Relaxed structures: Pb(001) on MgF2(100) (rutile structure)

The metal film is strained to fit the substrate, and the learned potential PET-MAD placed it. DFT then relaxed the substrate's upper half and the film's two nearest planes, with the rest of the film rigid.

The interface (56 F, 28 Mg and 32 Pb atoms), relaxed in r2SCAN+rVV10:
116
Lattice="-4.6043 -6.0764 0 9.2085 -9.1146 0 0 0 30.7454" pbc="T T F"
F 1.627 -12.156 5.5
F 6.231 -12.156 5.5
F 1.627 -9.118 5.5
F 6.231 -9.118 5.5
F -2.977 -6.079 5.5
F 1.627 -6.079 5.5
F 1.627 -3.041 5.5
Mg 2.238 -10.637 6.459
Mg 6.842 -10.637 6.459
Mg -2.367 -7.598 6.459
Mg 2.238 -7.598 6.459
Mg 6.842 -7.598 6.459
Mg -2.367 -4.56 6.459
Mg 2.238 -4.56 6.459
F 3.306 -12.155 7.314
F -1.298 -9.117 7.314
F 3.306 -9.117 7.314
F 7.91 -9.117 7.314
F -1.298 -6.078 7.314
F 3.306 -6.078 7.314
F -1.298 -3.04 7.314
F 5.547 -13.673 7.907
F 0.943 -10.635 7.907
F 5.547 -10.635 7.907
F 0.943 -7.597 7.907
F 5.547 -7.597 7.907
F 0.943 -4.559 7.907
F 0.943 -1.52 7.907
Mg 4.606 -12.154 8.783
Mg 0.001 -9.115 8.783
Mg 4.606 -9.115 8.783
Mg 0.001 -6.077 8.783
Mg 4.606 -6.077 8.783
Mg 0.001 -3.039 8.783
Mg 0.001 -0.001 8.783
F 3.696 -13.672 9.692
F 3.696 -10.634 9.692
F -0.908 -7.595 9.692
F 3.696 -7.595 9.692
F -0.908 -4.557 9.692
F 3.696 -4.557 9.692
F -0.908 -1.519 9.692
F 5.983 -12.15 10.22
F 1.375 -9.113 10.22
F 5.981 -9.113 10.22
F -3.226 -6.074 10.218
F 1.376 -6.075 10.219
F 5.98 -6.075 10.22
F 1.377 -3.036 10.218
Mg 2.308 -10.632 11.109
Mg 6.917 -10.631 11.108
Mg -2.29 -7.592 11.105
Mg 2.309 -7.593 11.108
Mg 6.912 -7.593 11.109
Mg -2.289 -4.554 11.106
Mg 2.312 -4.554 11.106
F 3.262 -12.151 11.97
F -1.339 -9.11 11.967
F 3.263 -9.113 11.967
F 7.868 -9.111 11.974
F -1.339 -6.07 11.972
F 3.264 -6.073 11.966
F -1.338 -3.033 11.976
F 5.629 -13.666 12.591
F 1.02 -10.629 12.605
F 5.628 -10.627 12.6
F 1.021 -7.59 12.603
F 5.625 -7.59 12.605
F 1.022 -4.553 12.597
F 1.025 -1.514 12.593
Mg 4.557 -12.147 13.42
Mg -0.057 -9.105 13.432
Mg 4.546 -9.107 13.428
Mg 9.169 -9.108 13.421
Mg -0.049 -6.069 13.432
Mg 4.543 -6.066 13.431
Mg -0.039 -3.032 13.429
F 3.915 -13.667 14.381
F 3.885 -10.631 14.366
F -0.73 -7.585 14.368
F 3.869 -7.587 14.363
F -0.705 -4.547 14.381
F 3.86 -4.545 14.36
F -0.691 -1.511 14.382
Pb 4.073 -11.978 17.32
Pb 0.676 -11.234 17.299
Pb 8.074 -9.327 17.309
Pb 4.692 -8.576 17.327
Pb 1.221 -7.806 17.273
Pb -2.311 -7.027 17.257
Pb 1.743 -4.372 17.257
Pb -1.732 -3.615 17.28
Pb 2.631 -9.897 19.631
Pb -0.832 -9.123 19.551
Pb 3.203 -6.467 19.579
Pb -0.258 -5.708 19.568
Pb -3.701 -4.955 19.647
Pb 0.324 -2.292 19.612
Pb 6.086 -10.665 19.673
Pb 6.664 -7.249 19.666
Pb 4.061 -11.981 22.313
Pb 0.608 -11.221 22.313
Pb 8.09 -9.322 22.313
Pb 4.637 -8.563 22.313
Pb 1.184 -7.803 22.313
Pb -2.27 -7.044 22.313
Pb 1.759 -4.385 22.313
Pb -1.694 -3.626 22.313
Pb 6.076 -10.652 24.79
Pb 2.623 -9.892 24.79
Pb -0.831 -9.132 24.79
Pb 6.651 -7.234 24.79
Pb 3.198 -6.474 24.79
Pb -0.255 -5.714 24.79
Pb -3.708 -4.955 24.79
Pb 0.32 -2.296 24.79

The strained film alone (32 Pb atoms), relaxed in r2SCAN+rVV10:
32
Lattice="-4.6043 -6.0764 0 9.2085 -9.1146 0 0 0 30.7454" pbc="T T F"
Pb 4.073 -11.978 17.32
Pb 0.676 -11.234 17.299
Pb 8.074 -9.327 17.309
Pb 4.692 -8.576 17.327
Pb 1.221 -7.806 17.273
Pb -2.311 -7.027 17.257
Pb 1.743 -4.372 17.257
Pb -1.732 -3.615 17.28
Pb 2.631 -9.897 19.631
Pb -0.832 -9.123 19.551
Pb 3.203 -6.467 19.579
Pb -0.258 -5.708 19.568
Pb -3.701 -4.955 19.647
Pb 0.324 -2.292 19.612
Pb 6.086 -10.665 19.673
Pb 6.664 -7.249 19.666
Pb 4.061 -11.981 22.313
Pb 0.608 -11.221 22.313
Pb 8.09 -9.322 22.313
Pb 4.637 -8.563 22.313
Pb 1.184 -7.803 22.313
Pb -2.27 -7.044 22.313
Pb 1.759 -4.385 22.313
Pb -1.694 -3.626 22.313
Pb 6.076 -10.652 24.79
Pb 2.623 -9.892 24.79
Pb -0.831 -9.132 24.79
Pb 6.651 -7.234 24.79
Pb 3.198 -6.474 24.79
Pb -0.255 -5.714 24.79
Pb -3.708 -4.955 24.79
Pb 0.32 -2.296 24.79

The substrate's slab alone (56 F and 28 Mg atoms), relaxed in r2SCAN+rVV10:
84
Lattice="-4.6043 -6.0764 0 9.2085 -9.1146 0 0 0 30.7454" pbc="T T F"
F 1.627 -12.156 5.5
F 6.231 -12.156 5.5
F 1.627 -9.118 5.5
F 6.231 -9.118 5.5
F -2.977 -6.079 5.5
F 1.627 -6.079 5.5
F 1.627 -3.041 5.5
Mg 2.238 -10.637 6.459
Mg 6.842 -10.637 6.459
Mg -2.367 -7.598 6.459
Mg 2.238 -7.598 6.459
Mg 6.842 -7.598 6.459
Mg -2.367 -4.56 6.459
Mg 2.238 -4.56 6.459
F 3.306 -12.155 7.314
F -1.298 -9.117 7.314
F 3.306 -9.117 7.314
F 7.91 -9.117 7.314
F -1.298 -6.078 7.314
F 3.306 -6.078 7.314
F -1.298 -3.04 7.314
F 5.547 -13.673 7.907
F 0.943 -10.635 7.907
F 5.547 -10.635 7.907
F 0.943 -7.597 7.907
F 5.547 -7.597 7.907
F 0.943 -4.559 7.907
F 0.943 -1.52 7.907
Mg 4.606 -12.154 8.783
Mg 0.001 -9.115 8.783
Mg 4.606 -9.115 8.783
Mg 0.001 -6.077 8.783
Mg 4.606 -6.077 8.783
Mg 0.001 -3.039 8.783
Mg 0.001 -0.001 8.783
F 3.696 -13.672 9.692
F 3.696 -10.634 9.692
F -0.908 -7.595 9.692
F 3.696 -7.595 9.692
F -0.908 -4.557 9.692
F 3.696 -4.557 9.692
F -0.908 -1.519 9.692
F 5.998 -12.153 10.178
F 1.394 -9.115 10.178
F 5.998 -9.115 10.178
F -3.211 -6.076 10.178
F 1.394 -6.076 10.178
F 5.998 -6.076 10.178
F 1.394 -3.038 10.178
Mg 2.303 -10.635 11.086
Mg 6.908 -10.635 11.086
Mg -2.301 -7.596 11.086
Mg 2.303 -7.596 11.086
Mg 6.908 -7.596 11.086
Mg -2.301 -4.558 11.086
Mg 2.303 -4.558 11.086
F 3.245 -12.154 11.963
F -1.36 -9.116 11.963
F 3.245 -9.116 11.963
F 7.849 -9.116 11.963
F -1.36 -6.078 11.963
F 3.245 -6.078 11.963
F -1.36 -3.04 11.963
F 5.608 -13.674 12.554
F 1.003 -10.636 12.554
F 5.608 -10.636 12.554
F 1.003 -7.598 12.554
F 5.608 -7.598 12.554
F 1.003 -4.56 12.554
F 1.003 -1.522 12.554
Mg 4.54 -12.157 13.409
Mg -0.064 -9.118 13.409
Mg 4.54 -9.118 13.409
Mg 9.144 -9.118 13.409
Mg -0.064 -6.08 13.409
Mg 4.54 -6.08 13.409
Mg -0.064 -3.042 13.409
F 3.933 -13.676 14.371
F 3.933 -10.638 14.371
F -0.671 -7.599 14.371
F 3.933 -7.599 14.371
F -0.671 -4.561 14.371
F 3.933 -4.561 14.371
F -0.671 -1.523 14.371

The strained film alone (32 Pb atoms), relaxed in r2SCAN+rVV10:
32
Lattice="-4.6043 -6.0764 0 9.2085 -9.1146 0 0 0 30.7454" pbc="T T F"
Pb 4.038 -12.012 16.292
Pb 8.067 -9.353 16.292
Pb 4.614 -8.594 16.292
Pb 1.161 -7.834 16.292
Pb -2.293 -7.075 16.292
Pb 5.189 -5.176 16.292
Pb 1.736 -4.416 16.292
Pb -1.717 -3.657 16.292
Pb 6.052 -10.681 18.614
Pb 2.599 -9.922 18.614
Pb -0.854 -9.162 18.614
Pb 6.628 -7.263 18.614
Pb 3.175 -6.504 18.614
Pb -0.279 -5.744 18.614
Pb -3.732 -4.985 18.614
Pb 0.297 -2.326 18.614
Pb 4.039 -12.008 21.286
Pb 8.067 -9.35 21.286
Pb 4.614 -8.59 21.286
Pb 1.161 -7.831 21.286
Pb -2.292 -7.071 21.286
Pb 5.19 -5.172 21.286
Pb 1.736 -4.413 21.286
Pb -1.717 -3.653 21.286
Pb 6.053 -10.679 23.763
Pb 2.6 -9.919 23.763
Pb -0.854 -9.16 23.763
Pb 6.628 -7.261 23.763
Pb 3.175 -6.502 23.763
Pb -0.278 -5.742 23.763
Pb -3.731 -4.982 23.763
Pb 0.298 -2.324 23.763
